Relaxed structures from a DFT study of these cases:
- HfCl4 adsorbed on a full inhibitor layer of butanethiol (bound by BuSH → C4H9S* + ½ H2; 5.6 per nm²) on bare TiN(100)
- the reaction HfCl4 → HfCl3* + Cl* at a full inhibitor layer of butanethiol (bound by BuSH → C4H9S* + ½ H2; 5.6 per nm²) on bare TiN(100)
- the reaction [C4H9S]* + HfCl4 → Cl* + [C4H9S]HfCl3 at a full inhibitor layer of butanethiol (bound by BuSH → C4H9S* + ½ H2; 5.6 per nm²) on bare TiN(100)
- HfCl4 adsorbed on a full inhibitor layer of butanethiol (bound by BuSH → C4H9S* + ½ H2; 5.6 per nm²), less one molecule per cell, on bare TiN(100)
- the reaction [C4H9S]* + HfCl4 → Cl* + [C4H9S]HfCl3 at a full inhibitor layer of butanethiol (bound by BuSH → C4H9S* + ½ H2; 5.6 per nm²), less one molecule per cell, on bare TiN(100)

They can include metastable forms and reference structures, such as a clean host or a free molecule. Learned potentials proposed many of the starting structures, and made any amorphous part.

A slab (C40Cl4H90HfN80S10Ti80), relaxed in r2SCAN+rVV10 with the first 80 atoms held:
305
Lattice="13.3585 0 0 0 13.3585 0 0 0 32.5" pbc="T T F"
N 0 0 6
N 6.679 0 6
Ti 4.676 0.668 6
Ti 11.355 0.668 6
N 2.672 1.336 6
N 9.351 1.336 6
Ti 0.668 2.004 6
Ti 7.347 2.004 6
N 5.343 2.672 6
N 12.023 2.672 6
Ti 3.34 3.34 6
Ti 10.019 3.34 6
N 1.336 4.008 6
N 8.015 4.008 6
Ti 6.011 4.676 6
Ti 12.691 4.676 6
N 4.008 5.343 6
N 10.687 5.343 6
Ti 2.004 6.011 6
Ti 8.683 6.011 6
N 0 6.679 6
N 6.679 6.679 6
Ti 4.676 7.347 6
Ti 11.355 7.347 6
N 2.672 8.015 6
N 9.351 8.015 6
Ti 0.668 8.683 6
Ti 7.347 8.683 6
N 5.343 9.351 6
N 12.023 9.351 6
Ti 3.34 10.019 6
Ti 10.019 10.019 6
N 1.336 10.687 6
N 8.015 10.687 6
Ti 6.011 11.355 6
Ti 12.691 11.355 6
N 4.008 12.023 6
N 10.687 12.023 6
Ti 2.004 12.691 6
Ti 8.683 12.691 6
Ti 0 0 8.112
Ti 6.679 0 8.112
N 4.676 0.668 8.112
N 11.355 0.668 8.112
Ti 2.672 1.336 8.112
Ti 9.351 1.336 8.112
N 0.668 2.004 8.112
N 7.347 2.004 8.112
Ti 5.343 2.672 8.112
Ti 12.023 2.672 8.112
N 3.34 3.34 8.112
N 10.019 3.34 8.112
Ti 1.336 4.008 8.112
Ti 8.015 4.008 8.112
N 6.011 4.676 8.112
N 12.691 4.676 8.112
Ti 4.008 5.343 8.112
Ti 10.687 5.343 8.112
N 2.004 6.011 8.112
N 8.683 6.011 8.112
Ti 0 6.679 8.112
Ti 6.679 6.679 8.112
N 4.676 7.347 8.112
N 11.355 7.347 8.112
Ti 2.672 8.015 8.112
Ti 9.351 8.015 8.112
N 0.668 8.683 8.112
N 7.347 8.683 8.112
Ti 5.343 9.351 8.112
Ti 12.023 9.351 8.112
N 3.34 10.019 8.112
N 10.019 10.019 8.112
Ti 1.336 10.687 8.112
Ti 8.015 10.687 8.112
N 6.011 11.355 8.112
N 12.691 11.355 8.112
Ti 4.008 12.023 8.112
Ti 10.687 12.023 8.112
N 2.004 12.691 8.112
N 8.683 12.691 8.112
Ti 4.662 0.661 10.235
Ti 11.366 0.674 10.224
Ti 0.654 1.997 10.236
Ti 7.359 2.009 10.224
Ti 3.351 3.345 10.223
Ti 10.006 3.332 10.236
Ti 5.998 4.668 10.236
Ti 12.702 4.681 10.224
Ti 1.99 6.004 10.235
Ti 8.695 6.017 10.224
Ti 11.341 7.34 10.235
Ti 4.687 7.353 10.223
Ti 0.68 8.689 10.223
Ti 7.334 8.676 10.235
Ti 3.326 10.012 10.235
Ti 10.031 10.025 10.223
Ti 12.677 11.348 10.235
Ti 6.023 11.361 10.224
Ti 2.016 12.697 10.223
Ti 8.67 12.684 10.235
N 6.673 0.008 10.266
N 2.665 1.344 10.266
N 9.355 1.326 10.269
N 5.347 2.661 10.269
N 12.016 2.68 10.266
N 1.339 3.997 10.269
N 8.009 4.016 10.266
N 10.69 5.333 10.269
N 4.001 5.352 10.266
N 6.683 6.669 10.268
N 13.352 6.687 10.266
N 2.675 8.005 10.268
N 9.345 8.023 10.265
N 12.026 9.341 10.268
N 5.337 9.359 10.266
N 1.329 10.695 10.265
N 8.019 10.677 10.268
N 4.011 12.013 10.268
N 10.68 12.031 10.266
N 0.003 13.349 10.268
N 4.608 0.636 12.293
N 11.413 0.698 12.258
N 0.6 1.972 12.293
N 7.406 2.033 12.257
N 9.951 3.308 12.293
N 3.399 3.37 12.256
N 5.943 4.643 12.292
N 12.749 4.705 12.258
N 1.936 5.979 12.292
N 8.742 6.041 12.257
N 11.287 7.315 12.292
N 4.734 7.377 12.257
N 0.727 8.713 12.256
N 7.279 8.651 12.292
N 3.271 9.987 12.29
N 10.078 10.049 12.256
N 12.622 11.323 12.292
N 6.07 11.384 12.258
N 2.063 12.721 12.255
N 8.616 12.659 12.293
Ti 6.671 0.022 12.374
Ti 9.365 1.312 12.371
Ti 2.663 1.359 12.374
Ti 5.358 2.648 12.37
Ti 12.013 2.695 12.375
Ti 1.35 3.985 12.371
Ti 8.007 4.03 12.374
Ti 10.701 5.32 12.371
Ti 3.999 5.366 12.374
Ti 6.693 6.656 12.37
Ti 13.349 6.702 12.374
Ti 2.686 7.992 12.37
Ti 9.343 8.037 12.372
Ti 12.037 9.329 12.37
Ti 5.334 9.374 12.373
Ti 1.327 10.71 12.372
Ti 8.03 10.664 12.369
Ti 4.022 12 12.37
Ti 10.678 12.046 12.375
Ti 0.014 13.336 12.37
S 10.278 0.078 14.518
S 6.272 1.41 14.515
S 2.265 2.753 14.512
S 11.608 4.089 14.517
S 7.6 5.419 14.512
S 3.594 6.761 14.512
S 12.946 8.099 14.513
S 8.94 9.426 14.509
S 4.918 10.766 14.511
S 0.925 12.107 14.506
H 5.417 4.598 15.15
H 6.758 8.598 15.132
H 2.727 9.96 15.141
H 4.091 0.593 15.165
H 0.085 1.939 15.164
H 9.425 3.275 15.165
H 1.41 5.95 15.159
H 10.764 7.287 15.163
H 12.105 11.293 15.168
H 8.102 12.615 15.175
C 5.047 0.738 15.681
C 1.04 2.087 15.681
C 10.379 3.423 15.684
C 6.369 4.747 15.672
C 2.365 6.094 15.678
C 11.718 7.435 15.681
C 7.705 8.752 15.661
C 3.678 10.103 15.666
C 13.063 11.439 15.68
C 9.059 12.76 15.689
H 1.399 1.101 15.984
H 10.737 2.437 15.988
H 6.728 3.76 15.975
H 2.721 5.107 15.979
H 12.076 6.45 15.987
H 8.064 7.769 15.972
H 4.029 9.114 15.969
H 0.065 10.453 15.98
H 9.421 11.772 15.984
H 5.406 13.109 15.98
H 5.768 6.612 16.542
H 11.127 9.309 16.545
H 7.1 10.625 16.513
H 3.063 11.964 16.539
H 8.468 1.264 16.577
H 4.454 2.604 16.56
H 0.449 3.958 16.55
H 9.788 5.295 16.551
H 1.773 7.963 16.551
H 12.477 13.309 16.553
C 8.895 0.309 16.9
C 4.882 1.651 16.887
C 0.874 3.005 16.882
C 10.21 4.342 16.885
C 6.195 5.661 16.875
C 2.199 7.01 16.881
C 11.55 8.356 16.88
C 7.514 9.672 16.856
C 3.508 11.02 16.868
C 12.909 12.358 16.881
H 9.884 0.529 17.319
H 5.872 1.874 17.304
H 1.863 3.227 17.301
H 11.198 4.563 17.307
H 7.182 5.886 17.298
H 3.188 7.233 17.299
H 12.537 8.579 17.301
H 8.491 9.89 17.302
H 4.498 11.263 17.271
H 0.544 12.586 17.286
H 8.339 3.514 17.55
H 4.327 4.828 17.541
H 9.682 7.52 17.543
H 5.634 8.82 17.462
H 3.019 0.811 17.559
H 12.365 2.172 17.55
H 0.334 6.174 17.553
H 1.665 10.163 17.571
H 11.052 11.529 17.587
H 7.03 12.824 17.56
C 6.603 9.062 17.913
C 4.01 1.032 17.974
C 13.355 2.392 17.968
C 9.328 3.733 17.97
C 5.317 5.045 17.958
C 1.325 6.396 17.968
C 10.668 7.748 17.965
C 2.659 10.396 17.969
C 12.051 11.748 17.983
C 8.018 13.046 17.982
H 4.435 0.067 18.269
H 0.418 1.427 18.266
H 9.747 2.768 18.274
H 5.738 4.078 18.253
H 1.749 5.431 18.266
H 11.092 6.787 18.275
H 7.024 8.109 18.252
H 3.099 9.435 18.26
H 12.477 10.782 18.277
H 8.444 12.08 18.279
H 5.975 10.939 18.828
H 12.777 4.25 18.938
H 8.753 5.599 18.93
H 4.746 6.902 18.936
H 0.744 8.252 18.939
H 10.072 9.612 18.915
H 2.079 12.248 18.949
H 11.485 0.248 18.959
H 7.44 1.543 18.953
H 3.429 2.885 18.951
C 6.386 9.969 19.115
C 7.865 0.571 19.212
C 3.866 1.917 19.205
C 13.209 3.28 19.196
C 9.18 4.628 19.194
C 5.177 5.929 19.189
C 1.181 7.284 19.197
C 10.51 8.647 19.184
C 2.526 11.283 19.2
C 11.934 12.642 19.21
H 6.151 6.114 19.649
H 7.341 10.167 19.616
H 3.503 11.482 19.649
H 12.917 12.842 19.644
H 8.833 0.751 19.688
H 4.839 2.108 19.666
H 0.822 3.468 19.661
H 10.149 4.814 19.664
H 2.153 7.476 19.658
H 11.476 8.849 19.654
H 5.697 9.514 19.829
H 12.565 2.815 19.946
H 8.529 4.17 19.943
H 4.536 5.465 19.942
H 0.54 6.818 19.949
H 9.864 8.185 19.935
H 7.212 0.106 19.956
H 3.227 1.448 19.957
H 1.901 10.812 19.962
H 11.318 12.177 19.981
Cl 9.136 11.231 21.622
Cl 7.411 7.836 21.848
Cl 5.417 11.078 22.381
Hf 7.449 10.012 22.614
Cl 7.914 9.926 24.862

A slab (C40Cl4H90HfN80S10Ti80), relaxed in r2SCAN+rVV10 with the first 80 atoms held:
305
Lattice="13.3585 0 0 0 13.3585 0 0 0 32.5" pbc="T T F"
N 0 0 6
N 6.679 0 6
Ti 4.676 0.668 6
Ti 11.355 0.668 6
N 2.672 1.336 6
N 9.351 1.336 6
Ti 0.668 2.004 6
Ti 7.347 2.004 6
N 5.343 2.672 6
N 12.023 2.672 6
Ti 3.34 3.34 6
Ti 10.019 3.34 6
N 1.336 4.008 6
N 8.015 4.008 6
Ti 6.011 4.676 6
Ti 12.691 4.676 6
N 4.008 5.343 6
N 10.687 5.343 6
Ti 2.004 6.011 6
Ti 8.683 6.011 6
N 0 6.679 6
N 6.679 6.679 6
Ti 4.676 7.347 6
Ti 11.355 7.347 6
N 2.672 8.015 6
N 9.351 8.015 6
Ti 0.668 8.683 6
Ti 7.347 8.683 6
N 5.343 9.351 6
N 12.023 9.351 6
Ti 3.34 10.019 6
Ti 10.019 10.019 6
N 1.336 10.687 6
N 8.015 10.687 6
Ti 6.011 11.355 6
Ti 12.691 11.355 6
N 4.008 12.023 6
N 10.687 12.023 6
Ti 2.004 12.691 6
Ti 8.683 12.691 6
Ti 0 0 8.112
Ti 6.679 0 8.112
N 4.676 0.668 8.112
N 11.355 0.668 8.112
Ti 2.672 1.336 8.112
Ti 9.351 1.336 8.112
N 0.668 2.004 8.112
N 7.347 2.004 8.112
Ti 5.343 2.672 8.112
Ti 12.023 2.672 8.112
N 3.34 3.34 8.112
N 10.019 3.34 8.112
Ti 1.336 4.008 8.112
Ti 8.015 4.008 8.112
N 6.011 4.676 8.112
N 12.691 4.676 8.112
Ti 4.008 5.343 8.112
Ti 10.687 5.343 8.112
N 2.004 6.011 8.112
N 8.683 6.011 8.112
Ti 0 6.679 8.112
Ti 6.679 6.679 8.112
N 4.676 7.347 8.112
N 11.355 7.347 8.112
Ti 2.672 8.015 8.112
Ti 9.351 8.015 8.112
N 0.668 8.683 8.112
N 7.347 8.683 8.112
Ti 5.343 9.351 8.112
Ti 12.023 9.351 8.112
N 3.34 10.019 8.112
N 10.019 10.019 8.112
Ti 1.336 10.687 8.112
Ti 8.015 10.687 8.112
N 6.011 11.355 8.112
N 12.691 11.355 8.112
Ti 4.008 12.023 8.112
Ti 10.687 12.023 8.112
N 2.004 12.691 8.112
N 8.683 12.691 8.112
Ti 4.663 0.661 10.235
Ti 11.366 0.674 10.224
Ti 0.655 1.998 10.235
Ti 7.358 2.009 10.224
Ti 3.351 3.345 10.224
Ti 10.006 3.333 10.236
Ti 5.998 4.669 10.235
Ti 12.701 4.681 10.225
Ti 1.99 6.005 10.235
Ti 8.694 6.016 10.224
Ti 11.342 7.34 10.235
Ti 4.686 7.352 10.224
Ti 0.679 8.688 10.224
Ti 7.334 8.676 10.235
Ti 3.326 10.012 10.235
Ti 10.03 10.025 10.224
Ti 12.677 11.348 10.235
Ti 6.022 11.36 10.224
Ti 2.015 12.697 10.224
Ti 8.67 12.684 10.235
N 6.673 0.008 10.266
N 2.666 1.344 10.266
N 9.354 1.327 10.268
N 5.347 2.662 10.268
N 12.017 2.679 10.266
N 1.339 3.998 10.268
N 8.009 4.015 10.266
N 10.69 5.334 10.268
N 4.001 5.351 10.266
N 6.682 6.67 10.268
N 13.352 6.687 10.266
N 2.675 8.006 10.268
N 9.345 8.023 10.265
N 12.026 9.342 10.268
N 5.337 9.359 10.266
N 1.33 10.695 10.265
N 8.018 10.678 10.268
N 4.011 12.014 10.268
N 10.681 12.031 10.266
N 0.003 13.35 10.268
N 4.608 0.637 12.293
N 11.412 0.698 12.26
N 0.601 1.973 12.294
N 7.405 2.034 12.259
N 9.952 3.308 12.293
N 3.398 3.37 12.258
N 5.944 4.644 12.292
N 12.748 4.705 12.26
N 1.936 5.98 12.293
N 8.741 6.041 12.259
N 11.287 7.316 12.293
N 4.734 7.377 12.259
N 0.726 8.713 12.259
N 7.279 8.651 12.292
N 3.271 9.987 12.29
N 10.078 10.049 12.258
N 12.623 11.323 12.292
N 6.07 11.384 12.26
N 2.062 12.721 12.257
N 8.616 12.659 12.293
Ti 6.671 0.022 12.376
Ti 9.365 1.313 12.371
Ti 2.663 1.359 12.375
Ti 5.358 2.648 12.371
Ti 12.013 2.695 12.377
Ti 1.35 3.985 12.371
Ti 8.006 4.03 12.375
Ti 10.701 5.321 12.372
Ti 3.999 5.366 12.375
Ti 6.693 6.656 12.37
Ti 13.349 6.702 12.376
Ti 2.685 7.992 12.37
Ti 9.343 8.037 12.373
Ti 12.037 9.329 12.371
Ti 5.333 9.374 12.374
Ti 1.327 10.71 12.373
Ti 8.029 10.664 12.369
Ti 4.021 12.001 12.37
Ti 10.678 12.046 12.376
Ti 0.013 13.337 12.37
S 10.276 0.078 14.521
S 6.269 1.41 14.518
S 2.262 2.753 14.516
S 11.606 4.089 14.52
S 7.599 5.419 14.516
S 3.593 6.761 14.517
S 12.942 8.099 14.518
S 8.936 9.427 14.512
S 4.915 10.767 14.514
S 0.922 12.107 14.51
H 6.754 8.604 15.137
H 2.724 9.968 15.148
H 4.089 0.6 15.175
H 0.083 1.944 15.174
H 9.425 3.28 15.175
H 5.418 4.605 15.163
H 1.411 5.953 15.17
H 10.76 7.291 15.17
H 12.102 11.3 15.176
H 8.101 12.62 15.183
C 5.047 0.74 15.689
C 1.04 2.087 15.688
C 10.381 3.423 15.691
C 6.373 4.748 15.681
C 2.368 6.094 15.686
C 11.715 7.436 15.688
C 7.702 8.755 15.665
C 3.677 10.105 15.671
C 13.062 11.44 15.685
C 9.06 12.762 15.695
H 1.397 1.099 15.988
H 10.737 2.435 15.992
H 6.73 3.76 15.98
H 2.723 5.105 15.985
H 12.07 6.449 15.992
H 8.059 7.77 15.975
H 4.024 9.114 15.971
H 0.06 10.451 15.982
H 9.419 11.772 15.987
H 5.403 13.109 15.984
H 7.109 10.632 16.518
H 3.078 11.969 16.549
H 8.481 1.268 16.586
H 4.468 2.608 16.573
H 0.464 3.96 16.562
H 9.802 5.296 16.564
H 5.786 6.616 16.557
H 1.791 7.966 16.562
H 11.135 9.312 16.554
H 12.488 13.311 16.564
C 8.901 0.309 16.907
C 4.889 1.65 16.897
C 0.88 3.003 16.892
C 10.218 4.339 16.895
C 6.208 5.661 16.887
C 2.207 7.008 16.891
C 11.549 8.356 16.889
C 7.515 9.675 16.861
C 3.513 11.02 16.875
C 12.913 12.357 16.889
H 9.891 0.522 17.328
H 5.879 1.864 17.316
H 1.87 3.215 17.314
H 11.207 4.552 17.318
H 7.197 5.879 17.309
H 3.196 7.219 17.314
H 12.536 8.569 17.315
H 8.492 9.885 17.31
H 4.503 11.251 17.283
H 0.55 12.576 17.296
H 0.329 6.193 17.55
H 9.671 7.533 17.538
H 5.624 8.841 17.46
H 3.016 0.828 17.563
H 12.361 2.187 17.551
H 8.34 3.525 17.555
H 4.333 4.843 17.553
H 1.657 10.181 17.568
H 11.049 11.541 17.591
H 7.028 12.839 17.562
C 6.595 9.069 17.914
C 4.009 1.034 17.979
C 13.353 2.393 17.972
C 9.331 3.732 17.976
C 5.327 5.048 17.969
C 1.32 6.399 17.971
C 10.657 7.751 17.967
C 2.653 10.4 17.971
C 12.05 11.749 17.988
C 8.018 13.049 17.985
H 7.006 8.11 18.248
H 4.423 0.062 18.267
H 0.405 1.421 18.265
H 9.741 2.76 18.273
H 5.739 4.075 18.259
H 1.73 5.427 18.266
H 11.07 6.784 18.275
H 3.08 9.432 18.257
H 12.467 10.778 18.277
H 8.435 12.079 18.279
H 5.99 10.949 18.838
H 0.762 8.259 18.949
H 10.076 9.617 18.921
H 11.498 0.248 18.974
H 7.457 1.548 18.965
H 3.451 2.887 18.971
H 12.795 4.252 18.952
H 8.776 5.596 18.95
H 4.775 6.905 18.958
H 2.096 12.254 18.96
C 6.39 9.973 19.12
C 7.873 0.57 19.22
C 3.877 1.911 19.218
C 13.215 3.275 19.206
C 9.192 4.619 19.207
C 5.199 5.928 19.205
C 1.182 7.282 19.204
C 10.499 8.646 19.189
C 2.528 11.281 19.207
C 11.941 12.638 19.219
H 7.348 10.155 19.622
H 8.842 0.739 19.698
H 4.852 2.086 19.68
H 0.829 3.448 19.674
H 10.165 4.791 19.677
H 6.177 6.102 19.662
H 2.154 7.456 19.673
H 11.464 8.833 19.668
H 3.507 11.463 19.66
H 12.927 12.829 19.652
H 5.696 9.522 19.833
H 0.529 6.822 19.95
H 9.841 8.188 19.932
H 7.214 0.109 19.96
H 3.233 1.443 19.966
H 12.563 2.814 19.951
H 8.538 4.162 19.953
H 4.557 5.465 19.959
H 1.893 10.814 19.964
H 11.324 12.173 19.99
Cl 9.146 11.23 21.631
Cl 7.362 7.874 21.914
Cl 5.423 11.16 22.356
Hf 7.432 10.064 22.638
Cl 7.875 10.019 24.891

A slab (C40H90N80S10Ti80), relaxed in r2SCAN+rVV10 with the first 80 atoms held:
300
Lattice="13.3585 0 0 0 13.3585 0 0 0 27.5" pbc="T T F"
N 0 0 6
N 6.679 0 6
Ti 4.676 0.668 6
Ti 11.355 0.668 6
N 2.672 1.336 6
N 9.351 1.336 6
Ti 0.668 2.004 6
Ti 7.347 2.004 6
N 5.343 2.672 6
N 12.023 2.672 6
Ti 3.34 3.34 6
Ti 10.019 3.34 6
N 1.336 4.008 6
N 8.015 4.008 6
Ti 6.011 4.676 6
Ti 12.691 4.676 6
N 4.008 5.343 6
N 10.687 5.343 6
Ti 2.004 6.011 6
Ti 8.683 6.011 6
N 0 6.679 6
N 6.679 6.679 6
Ti 4.676 7.347 6
Ti 11.355 7.347 6
N 2.672 8.015 6
N 9.351 8.015 6
Ti 0.668 8.683 6
Ti 7.347 8.683 6
N 5.343 9.351 6
N 12.023 9.351 6
Ti 3.34 10.019 6
Ti 10.019 10.019 6
N 1.336 10.687 6
N 8.015 10.687 6
Ti 6.011 11.355 6
Ti 12.691 11.355 6
N 4.008 12.023 6
N 10.687 12.023 6
Ti 2.004 12.691 6
Ti 8.683 12.691 6
Ti 0 0 8.112
Ti 6.679 0 8.112
N 4.676 0.668 8.112
N 11.355 0.668 8.112
Ti 2.672 1.336 8.112
Ti 9.351 1.336 8.112
N 0.668 2.004 8.112
N 7.347 2.004 8.112
Ti 5.343 2.672 8.112
Ti 12.023 2.672 8.112
N 3.34 3.34 8.112
N 10.019 3.34 8.112
Ti 1.336 4.008 8.112
Ti 8.015 4.008 8.112
N 6.011 4.676 8.112
N 12.691 4.676 8.112
Ti 4.008 5.343 8.112
Ti 10.687 5.343 8.112
N 2.004 6.011 8.112
N 8.683 6.011 8.112
Ti 0 6.679 8.112
Ti 6.679 6.679 8.112
N 4.676 7.347 8.112
N 11.355 7.347 8.112
Ti 2.672 8.015 8.112
Ti 9.351 8.015 8.112
N 0.668 8.683 8.112
N 7.347 8.683 8.112
Ti 5.343 9.351 8.112
Ti 12.023 9.351 8.112
N 3.34 10.019 8.112
N 10.019 10.019 8.112
Ti 1.336 10.687 8.112
Ti 8.015 10.687 8.112
N 6.011 11.355 8.112
N 12.691 11.355 8.112
Ti 4.008 12.023 8.112
Ti 10.687 12.023 8.112
N 2.004 12.691 8.112
N 8.683 12.691 8.112
Ti 4.669 0.66 10.233
Ti 11.373 0.68 10.226
Ti 0.645 1.995 10.241
Ti 7.364 2.013 10.224
Ti 3.345 3.331 10.224
Ti 10.03 3.312 10.245
Ti 5.997 4.66 10.242
Ti 12.695 4.664 10.221
N 10.683 5.339 10.237
Ti 1.988 6.007 10.231
Ti 8.67 6.02 10.21
Ti 4.689 7.349 10.225
Ti 11.346 7.36 10.215
Ti 0.679 8.688 10.221
Ti 7.33 8.677 10.229
Ti 3.325 10.009 10.233
Ti 10.026 10.026 10.219
Ti 12.679 11.347 10.237
Ti 6.024 11.361 10.223
Ti 2.023 12.703 10.228
Ti 8.678 12.691 10.24
N 6.679 0.008 10.265
N 2.668 1.339 10.265
N 9.36 1.325 10.279
N 5.349 2.66 10.28
N 12.022 2.676 10.254
N 1.338 3.996 10.269
N 8.018 4.012 10.272
N 3.999 5.346 10.266
N 6.675 6.666 10.266
N 13.348 6.681 10.26
N 2.674 8.002 10.267
N 9.34 8.025 10.256
N 12.027 9.346 10.265
N 5.335 9.358 10.264
N 1.331 10.696 10.265
N 8.019 10.679 10.268
N 4.013 12.011 10.27
N 10.684 12.031 10.268
N 0.008 13.345 10.277
N 11.415 0.688 12.245
N 7.415 2.041 12.248
Ti 10.684 5.346 12.22
N 8.73 6.046 12.245
N 4.627 0.632 12.295
N 0.64 1.978 12.308
N 3.376 3.366 12.259
Ti 1.331 3.982 12.316
N 5.942 4.64 12.3
N 12.693 4.712 12.306
N 1.922 5.976 12.28
N 11.277 7.324 12.261
N 4.73 7.373 12.26
N 7.275 8.649 12.283
N 0.722 8.709 12.265
N 3.269 9.981 12.286
N 10.076 10.046 12.26
N 12.621 11.319 12.287
N 6.073 11.383 12.26
N 2.07 12.72 12.264
N 8.618 12.656 12.294
Ti 6.687 0.015 12.386
Ti 2.682 1.348 12.434
Ti 9.379 1.31 12.384
Ti 5.353 2.64 12.382
N 10.017 3.343 12.404
Ti 8.014 4.027 12.385
Ti 3.997 5.359 12.373
Ti 6.697 6.644 12.373
Ti 13.344 6.687 12.364
Ti 2.676 7.984 12.368
Ti 9.331 8.044 12.363
Ti 12.033 9.314 12.361
Ti 5.333 9.364 12.372
Ti 1.329 10.701 12.376
Ti 8.029 10.664 12.367
Ti 4.028 11.997 12.371
Ti 10.683 12.029 12.386
Ti 0.024 13.338 12.378
Ti 12.014 2.687 12.516
S 6.437 1.334 14.525
S 7.598 5.394 14.526
S 3.56 6.719 14.498
S 12.921 7.987 14.5
S 8.923 9.385 14.51
S 4.925 10.732 14.508
S 0.934 12.039 14.505
S 10.304 13.348 14.516
S 2.642 2.491 14.628
S 12.314 2.936 14.839
H 10.724 7.123 15.043
H 5.396 4.572 15.082
H 1.38 5.857 15.095
H 6.725 8.589 15.119
H 2.747 9.9 15.145
H 12.117 11.203 15.146
H 8.142 12.516 15.218
H 4.409 0.364 15.391
H 10.235 4.045 15.445
C 6.325 4.724 15.643
C 2.328 5.999 15.626
C 11.673 7.222 15.585
C 7.677 8.707 15.65
H 0.867 1.274 15.701
C 3.702 10.041 15.664
C 13.075 11.338 15.66
C 9.122 12.63 15.696
C 5.399 0.566 15.808
H 10.221 2.318 15.812
H 12.027 6.216 15.835
C 10.827 3.224 15.86
H 2.694 5.007 15.901
H 8.014 7.708 15.932
H 4.062 9.05 15.949
H 0.076 10.345 15.941
H 9.483 11.627 15.933
C 1.839 1.644 16.027
H 6.67 3.74 15.962
H 5.852 12.957 16.041
H 2.452 0.776 16.287
H 5.652 6.579 16.489
H 1.696 7.834 16.541
H 11.107 9.056 16.532
H 7.101 10.563 16.556
H 3.088 11.885 16.573
H 12.479 13.185 16.579
H 8.559 1.084 16.704
H 4.737 2.342 16.802
C 6.099 5.642 16.835
C 2.142 6.883 16.849
C 11.492 8.076 16.834
H 1.02 3.407 16.909
C 7.515 9.6 16.869
C 3.535 10.934 16.883
C 12.919 12.228 16.884
C 9.036 0.128 16.951
C 5.317 1.447 17.046
C 1.677 2.584 17.21
H 8.438 3.635 17.16
H 10.052 0.362 17.287
H 6.324 1.792 17.313
C 11.285 3.515 17.288
H 11.684 4.534 17.33
H 7.066 5.896 17.279
H 3.126 7.119 17.271
H 12.474 8.25 17.288
H 8.505 9.805 17.292
H 4.523 11.171 17.294
H 0.552 12.454 17.291
H 9.578 7.288 17.415
H 12.123 2.855 17.519
H 2.644 3.032 17.468
H 4.233 4.779 17.477
H 0.302 5.977 17.506
H 5.64 8.774 17.527
H 1.69 10.06 17.562
H 11.068 11.368 17.567
H 7.272 12.544 17.727
C 5.218 5.003 17.903
H 9.051 5.097 17.92
C 1.284 6.227 17.925
C 10.562 7.456 17.868
C 6.633 8.977 17.945
H 3.716 0.348 17.975
C 2.682 10.287 17.968
C 12.066 11.579 17.969
C 8.899 4.027 18.069
C 8.275 12.803 18.08
C 4.702 0.734 18.247
H 0.158 1.395 18.155
H 5.651 4.04 18.19
H 1.739 5.275 18.213
H 10.941 6.468 18.151
H 7.045 8.003 18.226
H 3.123 9.323 18.244
H 12.497 10.606 18.231
H 8.762 11.852 18.319
C 1.095 1.888 18.436
C 10.213 3.321 18.36
H 10.026 2.252 18.481
H 5.307 13.213 18.494
H 1.768 1.085 18.757
H 8.185 3.898 18.887
H 4.644 6.85 18.899
H 0.671 8.066 18.912
H 10.052 9.318 18.865
H 6.073 10.822 18.95
H 11.534 0.063 18.99
H 2.081 12.116 18.974
H 7.732 1.269 19.122
C 5.063 5.871 19.144
C 10.421 8.319 19.116
C 1.118 7.1 19.162
C 6.5 9.845 19.189
C 2.544 11.155 19.212
C 11.953 12.438 19.221
C 8.172 0.292 19.339
H 3.963 2.503 19.261
H 0.145 3.63 19.311
H 10.619 3.668 19.318
C 4.58 1.628 19.473
C 0.845 2.84 19.597
H 6.03 6.042 19.624
H 2.086 7.301 19.629
H 11.386 8.444 19.614
H 7.475 10.018 19.652
H 3.522 11.362 19.655
H 12.935 12.599 19.673
H 9.156 0.464 19.781
H 5.559 1.987 19.8
H 9.727 7.877 19.833
H 1.771 3.325 19.918
H 4.405 5.401 19.879
H 0.481 6.619 19.908
H 5.854 9.373 19.934
H 1.928 10.668 19.971
H 11.31 11.97 19.971
H 7.549 13.165 20.094
H 4.125 1.094 20.311
H 0.427 2.317 20.46
